Relaxed structures: La2WN4

In La2WN4, every La atom was replaced by Sc or Y. Each began in the structure of La2WN4, and the atoms and the lattice relaxed within its symmetry.

La2WN4 (Fddd), relaxed in r2SCAN (our DFT code):
{"group": "Fddd", "origin": 2, "cell": {"a": 6.758, "b": 10.69, "c": 13.221}, "sites": [["La", "16f", 0.125, 0.3131, 0.125], ["N", "32h", 0.0324, 0.2631, 0.9477], ["W", "8b", 0.125, 0.125, 0.625]]}

La2WN4 (Fddd), relaxed in LDA (VASP):
{"group": "Fddd", "origin": 2, "cell": {"a": 6.641, "b": 10.545, "c": 13.057}, "sites": [["La", "16f", 0.125, 0.3121, 0.125], ["N", "32h", 0.0349, 0.2609, 0.9483], ["W", "8b", 0.125, 0.125, 0.625]]}

La2WN4 (Fddd), relaxed in r2SCAN+D3(BJ) (our DFT code):
{"group": "Fddd", "origin": 2, "cell": {"a": 6.729, "b": 10.644, "c": 13.192}, "sites": [["La", "16f", 0.125, 0.3124, 0.125], ["N", "32h", 0.0327, 0.2627, 0.9478], ["W", "8b", 0.125, 0.125, 0.625]]}

La2WN4 (Fddd), relaxed in vdW-DF2 (SIESTA):
{"group": "Fddd", "origin": 2, "cell": {"a": 6.959, "b": 10.98, "c": 13.512}, "sites": [["La", "16f", 0.125, 0.3128, 0.125], ["N", "32h", 0.0327, 0.2634, 0.9475], ["W", "8b", 0.125, 0.125, 0.625]]}

Sc2WN4 (Fddd), relaxed in PBEsol (our DFT code):
{"group": "Fddd", "origin": 2, "cell": {"a": 6.206, "b": 9.954, "c": 11.498}, "sites": [["N", "32h", 0.0378, 0.2504, 0.9569], ["Sc", "16f", 0.125, 0.3204, 0.125], ["W", "8b", 0.125, 0.125, 0.625]]}

Sc2WN4 (Fddd), relaxed in LDA (VASP):
{"group": "Fddd", "origin": 2, "cell": {"a": 6.153, "b": 9.906, "c": 11.437}, "sites": [["N", "32h", 0.0388, 0.0008, 0.2929], ["Sc", "16f", 0.125, 0.3199, 0.125], ["W", "8b", 0.125, 0.125, 0.625]]}

Sc2WN4 (Fddd), relaxed in r2SCAN+D3(BJ) (our DFT code):
{"group": "Fddd", "origin": 2, "cell": {"a": 6.229, "b": 9.975, "c": 11.526}, "sites": [["N", "32h", 0.037, 0.2513, 0.9568], ["Sc", "16f", 0.125, 0.3202, 0.125], ["W", "8b", 0.125, 0.125, 0.625]]}

Sc2WN4 (Fddd), relaxed in vdW-DF2 (SIESTA):
{"group": "Fddd", "origin": 2, "cell": {"a": 6.467, "b": 10.25, "c": 11.745}, "sites": [["N", "32h", 0.0357, 0.2518, 0.9573], ["Sc", "16f", 0.125, 0.3215, 0.125], ["W", "8b", 0.125, 0.125, 0.625]]}

Y2WN4 (Fddd), relaxed in PBEsol (our DFT code):
{"group": "Fddd", "origin": 2, "cell": {"a": 6.449, "b": 10.288, "c": 12.319}, "sites": [["N", "32h", 0.0377, 0.2564, 0.9511], ["W", "8b", 0.125, 0.125, 0.625], ["Y", "16f", 0.125, 0.3171, 0.125]]}

Y2WN4 (Fddd), relaxed in LDA (VASP):
{"group": "Fddd", "origin": 2, "cell": {"a": 6.403, "b": 10.23, "c": 12.247}, "sites": [["N", "32h", 0.0386, 0.2553, 0.9513], ["W", "8b", 0.125, 0.125, 0.625], ["Y", "16f", 0.125, 0.3165, 0.125]]}

Y2WN4 (Fddd), relaxed in r2SCAN+D3(BJ) (our DFT code):
{"group": "Fddd", "origin": 2, "cell": {"a": 6.474, "b": 10.315, "c": 12.37}, "sites": [["N", "32h", 0.0369, 0.2572, 0.9509], ["W", "8b", 0.125, 0.125, 0.625], ["Y", "16f", 0.125, 0.3166, 0.125]]}

Y2WN4 (Fddd), relaxed in vdW-DF2 (SIESTA):
{"group": "Fddd", "origin": 2, "cell": {"a": 6.683, "b": 10.602, "c": 12.617}, "sites": [["N", "32h", 0.0363, 0.2575, 0.9512], ["W", "8b", 0.125, 0.125, 0.625], ["Y", "16f", 0.125, 0.3178, 0.125]]}

Y2WN4 (Fddd), held on the lattice of La2WN4, relaxed in r2SCAN (our DFT code):
{"group": "Fddd", "origin": 2, "cell": {"a": 6.758, "b": 10.69, "c": 13.221}, "sites": [["N", "32h", 0.0329, 0.2615, 0.9488], ["W", "8b", 0.125, 0.125, 0.625], ["Y", "16f", 0.125, 0.3218, 0.125]]}

Y2WN4 (Fddd), held on the lattice of La2WN4, relaxed in PBEsol (our DFT code):
{"group": "Fddd", "origin": 2, "cell": {"a": 6.685, "b": 10.606, "c": 13.12}, "sites": [["N", "32h", 0.0345, 0.2603, 0.9491], ["W", "8b", 0.125, 0.125, 0.625], ["Y", "16f", 0.125, 0.3211, 0.125]]}

Y2WN4 (Fddd), held on the lattice of La2WN4, relaxed in LDA (VASP):
{"group": "Fddd", "origin": 2, "cell": {"a": 6.641, "b": 10.545, "c": 13.058}, "sites": [["N", "32h", 0.0358, 0.2595, 0.9493], ["W", "8b", 0.125, 0.125, 0.625], ["Y", "16f", 0.125, 0.3203, 0.125]]}

Y2WN4 (Fddd), held on the lattice of La2WN4, relaxed in r2SCAN+D3(BJ) (our DFT code):
{"group": "Fddd", "origin": 2, "cell": {"a": 6.729, "b": 10.643, "c": 13.192}, "sites": [["N", "32h", 0.0335, 0.2611, 0.9489], ["W", "8b", 0.125, 0.125, 0.625], ["Y", "16f", 0.125, 0.321, 0.125]]}

Y2WN4 (Fddd), held on the lattice of La2WN4, relaxed in vdW-DF2 (SIESTA):
{"group": "Fddd", "origin": 2, "cell": {"a": 6.959, "b": 10.98, "c": 13.513}, "sites": [["N", "32h", 0.0319, 0.2617, 0.9493], ["W", "8b", 0.125, 0.125, 0.625], ["Y", "16f", 0.125, 0.3231, 0.125]]}
